Relaxed structures: I4/mmm WSi2(110) on Fm-3m ThO2(111)

3 cells of WSi2(110) on 4 of ThO2(111), with [3-3-1] along [10-1]; the film is strained by +1.4% and +0.7% in the plane and −0.2% along its normal. The learned potential PET-MAD placed the film on the substrate, for up to three pairs of terminations. DFT then relaxed up to 6 Å on each side of the interface, with the rest of the substrate held and the rest of the film rigid, and the same atoms of each slab alone.

The interface (48 O, 36 Si, 24 Th and 18 W atoms), relaxed in r2SCAN+rVV10:
126
Lattice="7.9049 0 0 -3.9524 6.8458 0 0 0 44.8" pbc="T T F"
O 3.948 0.001 6.822
O 7.9 0.001 6.822
O 1.972 3.424 6.822
O 5.924 3.424 6.822
Th 1.973 1.14 7.557
Th 5.926 1.14 7.557
Th -0.003 4.563 7.557
Th 3.95 4.563 7.557
O -0.001 2.284 8.398
O 3.951 2.284 8.398
O -1.977 5.707 8.398
O 1.975 5.707 8.398
O 1.976 1.141 9.909
O 5.929 1.141 9.909
O 0 4.563 9.909
O 3.953 4.563 9.909
Th -0.002 2.282 10.726
Th 3.95 2.282 10.726
Th -1.978 5.705 10.726
Th 1.974 5.705 10.726
O 0 0 11.543
O 3.952 0 11.543
O -1.976 3.423 11.543
O 1.976 3.423 11.543
O 0 2.282 13.157
O 3.952 2.282 13.157
O -1.976 5.705 13.157
O 1.976 5.705 13.157
Th 0 0 13.963
Th 3.952 0 13.963
Th -1.976 3.423 13.963
Th 1.976 3.423 13.963
O 1.976 1.141 14.77
O 5.929 1.141 14.77
O 0 4.564 14.77
O 3.952 4.564 14.77
O 0 0 16.384
O 3.952 0 16.384
O -1.976 3.423 16.384
O 1.976 3.423 16.384
Th 1.976 1.141 17.191
Th 5.929 1.141 17.191
Th 0 4.564 17.191
Th 3.952 4.564 17.191
O 0 2.282 17.997
O 3.952 2.282 17.997
O -1.976 5.705 17.997
O 1.976 5.705 17.997
O 1.985 1.126 19.615
O 5.923 1.141 19.607
O -0.01 4.574 19.603
O 3.968 4.564 19.62
Th 0.014 2.278 20.401
Th 3.95 2.28 20.419
Th -1.972 5.712 20.423
Th 1.977 5.697 20.426
O 7.886 0.005 21.236
O -1.941 3.422 21.231
O 1.958 3.43 21.184
O 0.022 6.826 21.278
O 0.119 2.263 22.813
O 3.882 2.329 22.759
O -2.021 5.755 22.827
O 2.026 5.606 22.859
Th 7.889 0.01 23.632
Th -1.949 3.394 23.57
Th 1.959 3.395 23.637
Th 3.976 0.022 23.677
O 5.955 1.159 23.987
O 4.012 4.433 24.492
O -0.141 4.53 24.485
O 2.163 1.239 24.566
Si 4.235 4.44 26.222
W 2.838 1.9 26.744
Si 5.466 1.98 26.73
W -0.966 4.292 26.713
Si 0.247 1.986 26.811
Si 1.651 4.228 26.835
Si -2.446 6.493 26.764
Si 0.384 6.566 26.806
W 2.905 6.569 26.911
Si 3.571 3.137 28.941
Si -1.708 3.159 28.946
Si -0.402 0.855 29.02
Si 2.257 0.862 28.978
W 4.854 0.881 29.031
W 0.938 3.134 29.031
W -2.989 5.413 29.042
Si -0.395 5.388 28.973
Si 2.285 5.419 29.017
Si -2.362 6.545 31.244
Si 0.28 1.997 31.276
W 2.91 2 31.267
Si 5.543 1.998 31.264
W -1.033 4.27 31.274
Si 1.592 4.271 31.27
Si 4.233 4.274 31.267
Si 0.274 6.566 31.259
W 2.907 6.561 31.271
Si -0.388 0.84 33.519
Si 2.26 0.864 33.521
W 4.886 0.852 33.52
Si -1.693 3.146 33.521
W 0.934 3.133 33.52
Si 3.564 3.122 33.519
W -3.019 5.415 33.52
Si -0.388 5.404 33.519
Si 2.26 5.428 33.521
W 2.911 1.995 35.718
W -1.041 4.277 35.718
W 2.911 6.559 35.718
Si 0.279 1.999 35.788
Si 5.544 1.991 35.786
Si 1.592 4.273 35.786
Si 4.232 4.281 35.788
Si -2.361 6.555 35.786
Si 0.279 6.563 35.788
W 4.892 0.854 37.9
W 0.94 3.136 37.9
W -3.013 5.418 37.9
Si -0.395 0.829 38.047
Si 3.557 3.111 38.047
Si -0.395 5.393 38.047
Si 2.27 0.879 38.054
Si -1.682 3.161 38.054
Si 2.27 5.443 38.054

The strained slab of I4/mmm WSi2(110) alone (36 Si and 18 W atoms), relaxed in r2SCAN+rVV10:
54
Lattice="7.9049 0 0 -3.9524 6.8458 0 0 0 25.6" pbc="T T F"
Si 5.559 1.914 7.114
Si 0.36 2.036 7.114
Si 1.606 4.196 7.114
Si 4.312 4.318 7.114
Si -2.346 6.478 7.114
Si 0.36 6.6 7.114
W 2.959 1.975 7.253
W -0.993 4.257 7.253
W 2.959 6.539 7.253
Si -0.342 0.821 9.386
Si 2.308 0.847 9.386
W 4.935 0.834 9.433
Si -1.645 3.128 9.386
W 0.983 3.116 9.433
Si 3.611 3.103 9.386
W -2.97 5.398 9.433
Si -0.342 5.385 9.386
Si 2.308 5.41 9.386
Si 0.327 1.98 11.669
W 2.96 1.975 11.671
Si 5.592 1.971 11.669
W -0.993 4.257 11.671
Si 1.64 4.253 11.669
Si 4.28 4.262 11.669
Si -2.313 6.535 11.669
Si 0.327 6.544 11.669
W 2.959 6.539 11.671
Si -0.339 0.823 13.92
Si 2.309 0.847 13.922
W 4.935 0.834 13.921
Si -1.644 3.128 13.922
W 0.983 3.116 13.921
Si 3.614 3.105 13.92
W -2.97 5.398 13.921
Si -0.339 5.386 13.92
Si 2.309 5.41 13.922
W 2.961 1.977 16.119
W -0.992 4.259 16.119
W 2.961 6.541 16.119
Si 0.329 1.981 16.19
Si 5.593 1.973 16.188
Si 1.641 4.255 16.188
Si 4.281 4.263 16.19
Si -2.311 6.537 16.188
Si 0.329 6.545 16.19
W 4.941 0.836 18.301
W 0.989 3.118 18.301
W -2.964 5.4 18.301
Si -0.346 0.811 18.448
Si 3.606 3.093 18.448
Si -0.346 5.375 18.448
Si 2.32 0.861 18.455
Si -1.633 3.143 18.455
Si 2.32 5.425 18.455
